Relaxed structures from a DFT study of these cases:
- a regular Si-Si bond with added 2 F near the interface of SiO2 on Si(001) (model 3)
- a regular Si-Si bond near the interface of SiO2 on Si(001) (model 3)

They can include metastable forms and reference structures, such as a clean host or a free molecule. Learned potentials proposed many of the starting structures, and made any amorphous part.

A periodic cell (F2H6O69Si133), relaxed in r2SCAN:
210
Lattice="10.8886 0 0 0 10.8886 0 0.5359 0.1607 30.0152" pbc="T T T"
O 2.812 8.204 0.141
O 8.325 2.718 0.245
Si 4.412 4.112 0.649
Si 1.653 7.115 0.592
Si 3.931 9.329 0.613
Si 1.287 1.32 0.716
Si 9.148 9.113 0.742
Si 7.257 1.577 0.779
Si 9.434 3.795 0.825
Si 7.46 7.395 0.759
Si 2.822 5.425 1.835
Si 5.584 8.229 1.928
Si 2.838 0.055 1.952
Si 8.332 5.539 1.961
Si 0.101 8.224 1.965
Si 5.693 2.785 2.068
Si 8.315 10.86 2.094
Si 0.054 2.653 2.173
Si 4.232 6.779 3.244
Si 4.239 1.396 3.321
Si 1.502 4.11 3.319
Si 1.475 9.586 3.331
Si 7.003 4.183 3.396
Si 9.727 6.806 3.37
Si 6.853 9.58 3.4
Si 9.649 1.288 3.507
Si 2.872 8.173 4.619
Si 2.873 2.756 4.68
Si 0.179 5.455 4.733
Si 5.574 5.49 4.705
Si 8.295 8.185 4.682
Si 5.549 0.057 4.757
Si 8.315 2.758 4.75
Si 0.172 10.871 4.796
Si 1.526 1.393 6.081
Si 6.939 1.411 6.095
Si 4.232 4.112 6.055
Si 9.701 4.093 6.093
Si 1.542 6.838 6.051
Si 6.945 6.837 6.07
Si 4.195 9.53 6.051
Si 9.661 9.521 6.083
Si 5.588 2.771 7.433
Si 2.89 5.478 7.423
Si 8.316 5.46 7.417
Si 0.155 8.175 7.414
Si 5.581 8.2 7.425
Si 2.862 10.9 7.427
Si 8.326 10.921 7.425
Si 0.164 2.734 7.453
Si 4.235 1.388 8.756
Si 9.681 1.38 8.821
Si 1.533 4.108 8.778
Si 6.963 4.109 8.802
Si 4.242 6.83 8.812
Si 9.685 6.821 8.763
Si 1.499 9.54 8.79
Si 6.962 9.56 8.767
Si 5.615 0.057 10.095
Si 2.905 2.75 10.127
Si 11.051 5.471 10.105
Si 8.311 8.17 10.113
Si 8.314 2.751 10.182
Si 5.622 5.473 10.169
Si 2.863 8.193 10.164
Si 11.039 10.885 10.168
Si 4.292 9.581 11.443
Si 1.56 1.374 11.47
Si 6.916 1.388 11.532
Si 4.265 4.098 11.514
Si 9.697 4.161 11.488
Si 1.496 6.793 11.512
Si 6.989 6.83 11.537
Si 9.648 9.504 11.495
Si 11.097 2.79 12.753
Si 5.616 8.235 12.833
Si 8.246 10.842 12.831
Si 2.993 10.949 12.815
Si 5.598 2.776 12.946
Si 2.916 5.462 12.859
Si 8.364 5.493 12.931
Si 10.967 8.105 12.862
Si 9.63 1.452 13.956
Si 1.619 9.469 13.965
Si 1.566 4.069 14.191
Si 4.269 6.889 14.186
Si 4.265 1.392 14.336
Si 6.994 4.152 14.303
Si 6.921 9.51 14.316
Si 9.639 6.83 14.426
Si 11.021 10.845 15.02
Si 8.385 2.677 15.516
Si 2.786 8.156 15.508
F 10.007 9.672 15.485
Si 11.095 5.362 15.59
Si 5.691 5.657 15.59
Si 3 2.878 15.681
Si 5.601 10.89 15.699
Si 8.093 8.096 15.829
O 0.669 0.525 16.416
Si 10.106 3.613 16.783
Si 4.185 4.505 16.804
Si 3.943 9.639 16.847
Si 7.311 1.143 16.938
Si 1.783 6.498 16.903
O 2.257 2.357 17.081
Si 0.716 1.885 17.287
Si 6.671 6.983 17.291
O 8.483 0.094 17.447
O 3.017 5.523 17.362
H 3.023 10.599 17.511
Si 8.818 9.395 17.613
O 5.005 3.923 18.086
H 9.686 4.018 18.138
O 10.308 8.963 18.119
O 6.787 1.975 18.24
O 1.127 7.009 18.303
Si 5.18 8.497 18.408
O 0.383 1.395 18.768
Si 6.283 3.365 18.898
O 9.486 6.472 18.874
O 7.52 4.423 18.966
Si 10.67 7.603 18.962
F 8.018 8.982 18.962
Si 7.921 6.012 19.127
O 5.656 9.845 19.243
O 4.574 7.489 19.558
Si 10.873 1.187 20.296
O 5.749 3.069 20.379
O 9.262 1.038 20.508
O 11.003 8.032 20.485
O 7.703 6.334 20.721
Si 5.522 10.341 20.78
O 0.652 10.679 20.797
O 4.589 0.755 20.923
O 0.524 2.486 21.061
O 3.167 2.915 21.069
Si 4.453 7.606 21.175
Si 4.647 2.326 21.293
O 6.979 10.73 21.34
Si 10.899 9.337 21.442
Si 8.524 0.122 21.637
O 1.496 4.869 21.593
O 2.944 7.184 21.564
O 4.822 9.128 21.607
O 9.323 9.605 21.727
Si 1.74 3.256 21.771
O 5.463 6.612 21.942
Si 6.978 6.1 22.156
Si 2.282 5.999 22.44
O 6.993 4.538 22.612
O 5.174 2.565 22.809
O 0.788 9.065 22.824
O 8.665 0.897 23.04
O 3.483 5.203 23.176
O 1.673 2.737 23.294
O 7.64 6.962 23.363
Si 6.218 3.513 23.61
O 1.347 6.625 23.593
H 2.18 3.185 23.979
Si 0.632 8.005 24.028
O 9.973 7.689 24.253
O 7.219 2.563 24.446
Si 8.081 1.195 24.504
O 5.405 4.401 24.697
Si 3.964 5.116 24.705
Si 8.526 7.194 24.697
O 7.167 10.81 24.961
O 2.823 4.184 25.391
O 4.058 6.583 25.355
O 1.263 8.597 25.375
O 9.344 1.433 25.491
O 8.657 5.789 25.511
O 7.926 8.351 25.671
O 5.418 8.85 25.769
H 2.81 10.554 25.817
Si 6.876 9.554 25.948
O 0.764 2.704 26.198
Si 4.535 7.669 26.458
Si 2.123 9.429 26.459
Si 10.152 2.234 26.634
Si 2.051 3.559 26.664
O 9.33 3.596 26.971
Si 8.949 5.176 26.981
O 3.226 8.391 27.083
O 3.112 2.59 27.401
O 5.272 4.158 27.441
O 6.956 10.17 27.453
O 1.654 4.795 27.616
O 5.397 6.84 27.564
O 1.13 10.007 27.599
O 5.402 1.449 27.732
O 10.183 6.017 27.651
O 10.323 1.191 27.87
O 7.6 5.354 27.85
Si 4.58 2.807 28.037
Si 6.017 5.445 28.118
Si 6.164 0.231 28.497
Si 0.569 5.542 28.545
Si 11.015 10.793 28.589
O 9.919 9.748 29.18
O 1.346 6.753 29.285
H 7.717 7.313 29.34
O 5.088 10.197 29.285
O 7.211 0.925 29.504
O 4.453 3.086 29.629
O 10.894 4.464 29.598
H 2.348 2.412 29.731
O 5.768 5.357 29.725
O 0.913 0.389 29.913

A periodic cell (F2H6O69Si133, charge +1, net moment 1 μB), relaxed in r2SCAN:
210
Lattice="10.8886 0 0 0 10.8886 0 0.5359 0.1607 30.0152" pbc="T T T"
O 2.815 8.202 0.146
O 8.333 2.713 0.248
Si 4.41 4.111 0.625
Si 1.655 7.111 0.575
Si 3.936 9.327 0.603
Si 1.285 1.308 0.695
Si 7.458 7.385 0.744
Si 9.144 9.108 0.722
Si 7.259 1.572 0.76
Si 9.445 3.791 0.814
Si 2.827 5.424 1.836
Si 2.838 0.053 1.948
Si 5.589 8.223 1.926
Si 8.332 5.535 1.958
Si 0.098 8.223 1.958
Si 5.69 2.782 2.057
Si 8.318 10.854 2.091
Si 0.068 2.649 2.167
Si 4.234 6.777 3.236
Si 4.241 1.393 3.312
Si 1.506 4.109 3.314
Si 1.475 9.583 3.318
Si 7.001 4.178 3.382
Si 9.729 6.804 3.363
Si 6.856 9.576 3.394
Si 9.652 1.288 3.492
Si 2.873 8.171 4.623
Si 2.876 2.753 4.684
Si 0.181 5.453 4.734
Si 5.576 5.49 4.706
Si 8.299 8.182 4.687
Si 5.551 0.056 4.757
Si 8.316 2.757 4.75
Si 0.172 10.866 4.796
Si 1.544 6.836 6.05
Si 4.198 9.529 6.048
Si 1.526 1.389 6.076
Si 6.943 1.407 6.092
Si 4.237 4.111 6.052
Si 9.703 4.091 6.089
Si 6.948 6.834 6.068
Si 9.665 9.519 6.084
Si 5.593 2.771 7.442
Si 2.894 5.477 7.431
Si 8.319 5.457 7.425
Si 0.161 8.172 7.425
Si 5.581 8.197 7.431
Si 2.865 10.897 7.435
Si 8.328 10.921 7.435
Si 0.165 2.731 7.459
Si 4.237 1.389 8.758
Si 9.683 1.38 8.828
Si 1.538 4.104 8.778
Si 6.968 4.109 8.809
Si 4.246 6.828 8.817
Si 9.688 6.817 8.767
Si 1.505 9.538 8.797
Si 6.964 9.557 8.768
Si 5.616 0.057 10.104
Si 2.91 2.752 10.14
Si 11.056 5.463 10.117
Si 8.311 8.167 10.12
Si 8.317 2.752 10.201
Si 5.626 5.473 10.186
Si 2.869 8.192 10.182
Si 11.044 10.886 10.182
Si 1.565 1.378 11.48
Si 6.91 1.391 11.54
Si 4.268 4.097 11.529
Si 9.703 4.16 11.506
Si 1.502 6.783 11.518
Si 6.994 6.831 11.548
Si 9.648 9.502 11.496
Si 4.3 9.582 11.455
Si 11.103 2.784 12.783
Si 8.24 10.838 12.835
Si 3 10.956 12.831
Si 2.919 5.458 12.883
Si 10.966 8.097 12.861
Si 5.622 8.236 12.853
Si 5.597 2.777 12.973
Si 8.372 5.499 12.951
Si 1.624 9.453 13.943
Si 9.616 1.44 13.963
Si 1.572 4.067 14.224
Si 4.274 6.891 14.202
Si 7.003 4.156 14.318
Si 6.93 9.516 14.331
Si 4.26 1.398 14.37
Si 9.652 6.839 14.443
Si 11.054 10.857 14.999
Si 8.398 2.679 15.535
Si 2.785 8.169 15.515
Si 11.104 5.371 15.618
Si 5.712 5.674 15.607
F 10.116 9.707 15.635
Si 3.018 2.902 15.737
Si 5.608 10.894 15.718
Si 8.119 8.118 15.844
O 0.86 0.663 16.257
Si 10.118 3.619 16.807
Si 4.209 4.537 16.835
Si 1.793 6.519 16.926
Si 3.946 9.644 16.858
Si 7.316 1.152 16.958
O 2.289 2.457 17.176
Si 0.759 1.911 17.284
Si 6.699 6.999 17.301
O 3.04 5.561 17.376
O 8.49 0.108 17.463
H 3.032 10.604 17.528
Si 8.837 9.412 17.637
O 5.026 3.96 18.117
O 6.787 1.993 18.245
H 9.695 4.011 18.164
O 10.315 8.986 18.171
O 1.139 7.037 18.321
Si 5.195 8.507 18.415
O 0.35 1.256 18.681
Si 6.304 3.385 18.917
O 9.506 6.487 18.896
O 7.548 4.435 18.968
Si 10.686 7.62 19
F 8.011 8.989 18.965
Si 7.943 6.023 19.144
O 5.656 9.867 19.232
O 4.604 7.495 19.563
Si 10.893 1.176 20.244
O 5.786 3.082 20.399
O 9.287 1.055 20.499
O 11.025 8.045 20.521
O 7.707 6.342 20.731
Si 5.539 10.361 20.774
O 0.678 10.698 20.813
O 4.603 0.773 20.919
O 0.578 2.525 20.889
O 3.201 2.948 21.056
Si 4.473 7.622 21.181
Si 4.668 2.342 21.298
O 7.001 10.749 21.314
O 1.512 4.903 21.527
Si 10.92 9.361 21.467
Si 8.541 0.148 21.631
O 2.958 7.215 21.561
O 4.85 9.144 21.603
Si 1.744 3.288 21.692
O 9.343 9.634 21.739
O 5.469 6.62 21.954
Si 6.982 6.106 22.167
Si 2.284 6.016 22.409
O 7.001 4.545 22.626
O 5.182 2.568 22.819
O 0.801 9.093 22.853
O 8.656 0.935 23.03
O 1.593 2.76 23.206
O 3.473 5.207 23.154
O 7.646 6.972 23.368
Si 6.219 3.522 23.621
O 1.34 6.627 23.563
H 2.095 3.181 23.911
Si 0.639 8.003 24.031
O 9.981 7.692 24.258
Si 8.073 1.203 24.5
O 7.213 2.573 24.471
O 5.394 4.415 24.694
Si 3.947 5.119 24.683
Si 8.534 7.198 24.699
O 7.166 10.809 24.946
O 4.031 6.582 25.35
O 2.807 4.177 25.361
O 1.274 8.564 25.391
O 9.335 1.423 25.495
O 8.66 5.79 25.511
O 7.935 8.353 25.676
O 5.422 8.841 25.747
H 2.8 10.55 25.805
Si 6.876 9.551 25.93
O 0.762 2.691 26.176
Si 4.535 7.666 26.441
Si 2.13 9.421 26.457
Si 10.152 2.229 26.624
Si 2.046 3.553 26.636
O 9.341 3.595 26.975
Si 8.95 5.172 26.976
O 3.244 8.401 27.09
O 3.108 2.59 27.383
O 5.273 4.152 27.434
O 6.949 10.167 27.439
O 5.403 6.835 27.546
O 1.648 4.784 27.598
O 1.14 9.999 27.606
O 5.396 1.448 27.731
O 10.178 6.017 27.658
O 10.333 1.192 27.869
O 7.603 5.343 27.853
Si 4.572 2.807 28.021
Si 6.019 5.442 28.1
Si 6.164 0.228 28.48
Si 0.573 5.537 28.528
Si 11.016 10.788 28.577
O 9.913 9.742 29.167
O 1.358 6.745 29.273
H 7.709 7.301 29.329
O 5.096 10.198 29.287
O 7.216 0.921 29.491
O 4.436 3.087 29.619
O 10.908 4.466 29.601
H 2.34 2.389 29.698
O 5.763 5.359 29.712
O 0.896 0.371 29.923

A periodic cell (F2H6O69Si133, charge +1, net moment 1 μB), relaxed in r2SCAN:
210
Lattice="10.8886 0 0 0 10.8886 0 0.5359 0.1607 30.0152" pbc="T T T"
O 0.311 0.145 0
O 8.328 2.687 0.245
O 2.804 8.179 0.155
Si 4.382 4.091 0.639
Si 1.647 7.09 0.589
Si 3.924 9.304 0.606
Si 1.27 1.263 0.716
Si 7.435 7.349 0.72
Si 9.117 9.074 0.694
Si 7.244 1.558 0.759
Si 9.445 3.76 0.809
Si 2.799 5.393 1.843
Si 8.308 5.496 1.933
Si 0.063 8.188 1.945
Si 5.569 8.18 1.911
Si 2.821 0.011 1.959
Si 5.662 2.745 2.052
Si 8.288 10.812 2.07
Si 0.053 2.614 2.17
Si 4.21 6.738 3.224
Si 4.221 1.349 3.308
Si 1.482 4.07 3.313
Si 9.698 6.756 3.342
Si 1.443 9.534 3.307
Si 6.98 4.135 3.363
Si 6.829 9.528 3.375
Si 9.626 1.236 3.47
Si 2.834 8.114 4.606
Si 2.842 2.697 4.67
Si 8.279 2.695 4.725
Si 0.139 5.399 4.719
Si 5.541 5.432 4.68
Si 8.255 8.118 4.661
Si 5.517 10.883 4.742
Si 0.127 10.804 4.779
Si 1.486 1.323 6.046
Si 4.204 4.052 6.026
Si 1.504 6.774 6.029
Si 6.903 6.763 6.041
Si 4.157 9.465 6.026
Si 6.907 1.341 6.069
Si 9.663 4.022 6.063
Si 9.615 9.444 6.054
Si 11.004 2.649 7.427
Si 5.546 2.699 7.41
Si 2.848 5.403 7.4
Si 8.262 5.372 7.391
Si 5.527 8.114 7.4
Si 10.991 8.096 7.395
Si 2.81 10.822 7.403
Si 8.272 10.831 7.405
Si 4.183 1.313 8.712
Si 1.494 4.017 8.734
Si 9.628 6.725 8.723
Si 6.903 9.462 8.736
Si 9.64 1.273 8.782
Si 6.922 4.017 8.782
Si 4.186 6.752 8.789
Si 1.436 9.466 8.757
Si 8.262 2.612 10.145
Si 2.845 2.654 10.1
Si 5.568 5.386 10.141
Si 10.988 5.355 10.056
Si 2.773 8.107 10.133
Si 8.261 8.073 10.081
Si 5.529 10.84 10.05
Si 10.988 10.799 10.168
Si 9.677 3.989 11.424
Si 4.16 9.526 11.403
Si 6.86 1.231 11.475
Si 1.51 1.291 11.471
Si 4.208 3.998 11.465
Si 1.396 6.696 11.455
Si 6.938 6.739 11.498
Si 9.597 9.392 11.474
Si 5.507 8.176 12.727
Si 11.051 2.665 12.8
Si 8.333 5.31 12.807
Si 2.81 5.36 12.769
Si 8.171 10.687 12.816
Si 5.535 2.615 12.85
Si 10.884 7.98 12.862
Si 2.878 10.858 12.867
Si 9.569 1.27 13.959
Si 4.161 6.798 14.017
Si 1.49 9.356 14.026
Si 6.952 3.962 14.136
Si 1.531 4.021 14.199
Si 4.231 1.321 14.33
Si 9.551 6.61 14.35
Si 6.803 9.359 14.281
Si 10.814 10.612 15.147
Si 5.822 5.697 15.236
Si 8.369 2.587 15.461
Si 7.532 7.377 15.458
Si 2.825 8.101 15.475
Si 11.09 5.324 15.643
F 9.743 9.5 15.638
Si 3.073 2.929 15.67
Si 5.601 10.847 15.705
O 0.613 0.429 16.414
Si 10.088 3.527 16.75
Si 4.345 4.665 16.767
Si 1.819 6.54 16.918
Si 3.991 9.572 16.861
Si 7.297 1.15 16.97
O 2.266 2.326 16.997
Si 0.732 1.815 17.25
O 3.103 5.593 17.315
H 3.009 10.497 17.489
O 8.393 10.936 17.527
Si 7.301 7.716 17.753
H 9.609 3.892 18.099
O 5.134 4.11 18.066
O 6.859 2.13 18.206
O 10.214 8.933 18.194
Si 8.675 9.48 18.201
O 1.247 7.157 18.317
Si 5.323 8.682 18.535
O 0.419 1.336 18.744
Si 6.389 3.524 18.897
O 7.585 4.636 18.958
O 9.756 6.41 19.109
Si 10.799 7.675 19.07
Si 8.148 6.138 19.317
O 5.747 10.055 19.352
O 4.703 7.641 19.639
F 8.418 9.668 19.765
Si 10.972 1.302 20.311
O 5.867 3.198 20.377
O 9.375 1.19 20.616
O 11.108 8.23 20.56
O 0.663 2.681 20.88
O 7.903 6.375 20.907
Si 5.631 10.506 20.913
O 0.771 10.844 20.915
O 4.669 0.902 21.016
O 3.294 3.1 21.036
Si 4.752 2.487 21.314
Si 4.581 7.737 21.258
O 1.604 5.038 21.53
O 7.063 10.915 21.519
O 3.066 7.333 21.637
Si 11.023 9.505 21.575
Si 1.837 3.423 21.683
O 4.962 9.252 21.705
Si 8.631 0.296 21.766
O 5.58 6.701 21.985
O 9.493 9.83 22.014
Si 7.078 6.185 22.287
Si 2.374 6.12 22.447
O 5.246 2.721 22.838
O 7.095 4.633 22.768
O 0.944 9.156 22.922
O 8.707 1.154 23.129
O 1.69 2.86 23.184
O 3.55 5.286 23.186
O 7.684 7.088 23.482
O 1.419 6.688 23.612
Si 6.262 3.616 23.722
H 2.187 3.259 23.905
Si 0.726 8.064 24.087
O 10.065 7.747 24.303
Si 8.063 1.274 24.588
O 7.178 2.631 24.616
Si 3.957 5.175 24.733
O 5.42 4.511 24.778
Si 8.62 7.278 24.782
O 7.175 10.835 24.942
O 2.816 4.196 25.358
O 3.983 6.626 25.427
O 1.344 8.599 25.464
O 9.289 1.425 25.633
O 8.719 5.852 25.568
O 5.495 8.811 25.734
O 8.043 8.437 25.764
Si 6.914 9.583 25.943
H 2.821 10.631 25.851
O 0.752 2.695 26.154
Si 4.567 7.702 26.482
Si 2.184 9.488 26.513
Si 2.025 3.57 26.616
Si 10.165 2.254 26.691
O 9.382 3.637 27.031
Si 8.954 5.203 27.027
O 3.327 8.505 27.148
O 3.07 2.61 27.385
O 6.927 10.204 27.445
O 5.233 4.163 27.461
O 1.597 4.806 27.556
O 5.411 6.85 27.587
O 5.344 1.454 27.743
O 1.181 10.042 27.66
O 10.141 6.059 27.759
O 10.39 1.241 27.949
O 7.578 5.323 27.861
Si 4.529 2.815 28.034
Si 6 5.44 28.126
Si 6.128 0.242 28.487
Si 0.564 5.533 28.55
Si 11.017 10.789 28.62
O 9.894 9.727 29.142
O 1.376 6.726 29.277
H 7.677 7.276 29.306
O 5.078 10.196 29.299
O 7.187 0.937 29.483
O 4.38 3.085 29.631
O 10.939 4.433 29.616
H 2.309 2.29 29.665
O 5.75 5.34 29.739

A periodic cell (F2H6O69Si133, charge +2), relaxed in r2SCAN:
210
Lattice="10.8886 0 0 0 10.8886 0 0.5359 0.1607 30.0152" pbc="T T T"
O 0.287 0.134 0.001
O 8.322 2.685 0.242
O 2.794 8.18 0.152
Si 4.371 4.089 0.615
Si 1.636 7.09 0.567
Si 3.916 9.305 0.588
Si 1.257 1.256 0.69
Si 7.234 1.556 0.736
Si 7.421 7.343 0.698
Si 9.103 9.072 0.669
Si 9.442 3.76 0.792
Si 2.79 5.393 1.835
Si 2.809 0.012 1.949
Si 8.296 5.495 1.923
Si 0.049 8.189 1.935
Si 5.56 8.176 1.899
Si 5.649 2.743 2.04
Si 8.28 10.808 2.06
Si 0.052 2.611 2.158
Si 4.199 6.739 3.208
Si 4.211 1.347 3.293
Si 1.473 4.071 3.301
Si 6.967 4.133 3.345
Si 9.687 6.755 3.329
Si 1.431 9.534 3.289
Si 9.617 1.238 3.45
Si 6.82 9.526 3.361
Si 2.823 8.114 4.601
Si 2.832 2.696 4.665
Si 8.268 2.695 4.718
Si 0.128 5.399 4.712
Si 5.53 5.433 4.673
Si 8.245 8.117 4.657
Si 5.507 10.882 4.734
Si 0.115 10.802 4.771
Si 1.475 1.321 6.033
Si 4.195 4.051 6.014
Si 1.494 6.772 6.019
Si 6.894 6.761 6.03
Si 9.605 9.444 6.044
Si 4.148 9.464 6.014
Si 6.898 1.339 6.057
Si 9.653 4.021 6.051
Si 10.993 2.647 7.424
Si 5.537 2.698 7.406
Si 2.837 5.401 7.398
Si 8.252 5.371 7.389
Si 5.515 8.112 7.397
Si 10.982 8.094 7.394
Si 2.8 10.821 7.4
Si 8.261 10.83 7.404
Si 4.173 1.312 8.704
Si 1.485 4.014 8.727
Si 9.618 6.723 8.717
Si 6.893 9.458 8.73
Si 9.631 1.27 8.776
Si 6.913 4.015 8.775
Si 4.177 6.75 8.782
Si 1.428 9.464 8.751
Si 8.253 2.611 10.148
Si 2.837 2.653 10.102
Si 5.558 5.383 10.144
Si 10.978 5.353 10.058
Si 2.765 8.105 10.136
Si 8.25 8.07 10.083
Si 5.518 10.838 10.051
Si 10.978 10.796 10.172
Si 9.668 3.987 11.423
Si 4.152 9.522 11.401
Si 6.851 1.23 11.471
Si 1.502 1.288 11.468
Si 4.201 3.995 11.465
Si 1.389 6.693 11.452
Si 6.929 6.734 11.496
Si 9.587 9.387 11.471
Si 5.498 8.174 12.735
Si 11.044 2.663 12.807
Si 8.325 5.307 12.815
Si 2.8 5.357 12.777
Si 8.16 10.683 12.819
Si 5.526 2.611 12.857
Si 10.874 7.975 12.866
Si 2.869 10.856 12.874
Si 9.555 1.27 13.954
Si 4.151 6.795 14.021
Si 1.486 9.346 14.022
Si 6.945 3.957 14.14
Si 1.522 4.019 14.205
Si 4.223 1.317 14.335
Si 6.794 9.359 14.286
Si 9.545 6.606 14.355
Si 10.805 10.607 15.141
Si 5.814 5.694 15.241
Si 8.365 2.583 15.471
Si 7.525 7.377 15.467
Si 2.818 8.101 15.485
F 9.735 9.497 15.631
Si 3.068 2.928 15.682
Si 11.083 5.322 15.655
Si 5.593 10.846 15.714
O 0.621 0.438 16.386
Si 10.082 3.524 16.76
Si 4.341 4.664 16.779
Si 1.813 6.54 16.931
Si 3.984 9.572 16.869
Si 7.291 1.145 16.981
O 2.26 2.327 17.004
Si 0.727 1.808 17.253
O 3.098 5.593 17.317
H 2.996 10.497 17.489
O 8.389 10.931 17.524
Si 7.296 7.714 17.761
H 9.599 3.889 18.106
O 5.134 4.108 18.07
O 6.853 2.128 18.208
O 10.21 8.929 18.188
Si 8.672 9.477 18.206
O 1.242 7.159 18.325
Si 5.317 8.683 18.544
O 0.398 1.302 18.73
Si 6.388 3.522 18.907
O 7.586 4.632 18.954
O 9.752 6.411 19.11
Si 10.793 7.678 19.078
Si 8.146 6.132 19.323
O 5.745 10.058 19.349
O 4.696 7.642 19.638
F 8.418 9.661 19.769
Si 10.966 1.302 20.306
O 5.868 3.198 20.384
O 9.369 1.195 20.615
O 11.098 8.24 20.563
O 0.665 2.692 20.834
O 7.893 6.372 20.906
Si 5.626 10.511 20.914
O 0.769 10.852 20.92
O 4.662 0.905 21.011
O 3.292 3.108 21.025
Si 4.745 2.489 21.316
Si 4.573 7.739 21.261
O 1.598 5.046 21.509
O 7.059 10.921 21.513
O 3.055 7.342 21.635
Si 11.018 9.515 21.582
Si 1.829 3.43 21.658
O 4.959 9.254 21.702
Si 8.625 0.306 21.769
O 5.569 6.7 21.983
O 9.489 9.842 22.02
Si 7.066 6.182 22.288
Si 2.362 6.123 22.436
O 5.231 2.722 22.841
O 7.084 4.632 22.768
O 0.939 9.16 22.927
O 8.693 1.169 23.128
O 1.663 2.86 23.156
O 3.537 5.287 23.175
O 7.673 7.09 23.478
O 1.404 6.684 23.601
Si 6.249 3.617 23.723
H 2.169 3.247 23.877
Si 0.717 8.06 24.084
O 10.055 7.749 24.301
Si 8.046 1.277 24.586
O 7.161 2.633 24.624
Si 3.942 5.177 24.722
O 5.407 4.519 24.775
Si 8.61 7.278 24.775
O 7.162 10.834 24.932
O 2.804 4.19 25.343
O 3.96 6.624 25.424
O 1.336 8.586 25.466
O 9.269 1.42 25.637
O 8.709 5.85 25.56
O 5.482 8.807 25.718
O 8.031 8.433 25.761
H 2.804 10.632 25.837
Si 6.902 9.578 25.927
O 0.736 2.691 26.142
Si 4.553 7.704 26.469
Si 2.176 9.487 26.502
Si 2.01 3.567 26.597
Si 10.151 2.254 26.682
O 9.373 3.638 27.034
Si 8.94 5.202 27.017
O 3.323 8.513 27.146
O 3.052 2.609 27.376
O 6.912 10.197 27.434
O 5.218 4.163 27.453
O 1.584 4.805 27.54
O 5.398 6.853 27.58
O 5.332 1.455 27.732
O 1.177 10.043 27.657
O 10.123 6.061 27.759
O 10.382 1.246 27.949
O 7.566 5.323 27.855
Si 4.512 2.815 28.017
Si 5.987 5.442 28.108
Si 6.117 0.243 28.466
Si 0.553 5.533 28.53
Si 11.006 10.789 28.605
O 9.879 9.725 29.125
O 1.368 6.727 29.261
H 7.659 7.268 29.287
O 5.069 10.204 29.293
O 7.179 0.936 29.467
H 2.29 2.276 29.633
O 4.363 3.081 29.62
O 10.939 4.44 29.612
O 5.738 5.341 29.727
